Relaxed crystal structures

Y2MgMnO6 (P21/c), relaxed in PBE:
{"group": "P2_1/n", "cell": {"a": 5.272, "b": 5.565, "c": 7.581, "beta": 90.05}, "sites": [["Y", "4e", 0.9823, 0.0676, 0.2486], ["Mn", "2b", 0.5, 0, 0], ["Mg", "2c", 0, 0.5, 0], ["O", "4e", 0.1067, 0.4623, 0.2601], ["O", "4e", 0.6835, 0.2909, 0.0581], ["O", "4e", 0.7054, 0.3121, 0.4477]]}

Y2CoAlO6 (P21/c), relaxed in PBE:
{"group": "P2_1/n", "cell": {"a": 5.202, "b": 5.416, "c": 7.422, "beta": 89.56}, "sites": [["Y", "4e", 0.9843, 0.0631, 0.2498], ["Al", "2b", 0.5, 0, 0], ["Co", "2c", 0, 0.5, 0], ["O", "4e", 0.093, 0.4746, 0.2521], ["O", "4e", 0.6982, 0.2947, 0.0486], ["O", "4e", 0.7017, 0.2994, 0.4524]]}

Y2CoAlO6 (P21/m), relaxed in PBE:
{"group": "P2_1/m", "cell": {"a": 5.433, "b": 7.397, "c": 5.204, "beta": 90.03}, "sites": [["Y", "2e", 0.0667, 0.25, 0.9908], ["Y", "2e", 0.5615, 0.25, 0.5242], ["Al", "2c", 0, 0, 0.5], ["Co", "2b", 0.5, 0, 0], ["O", "2e", 0.4712, 0.25, 0.1047], ["O", "2e", 0.9761, 0.25, 0.4161], ["O", "4f", 0.2948, 0.0482, 0.6992], ["O", "4f", 0.8, 0.0475, 0.8003]]}
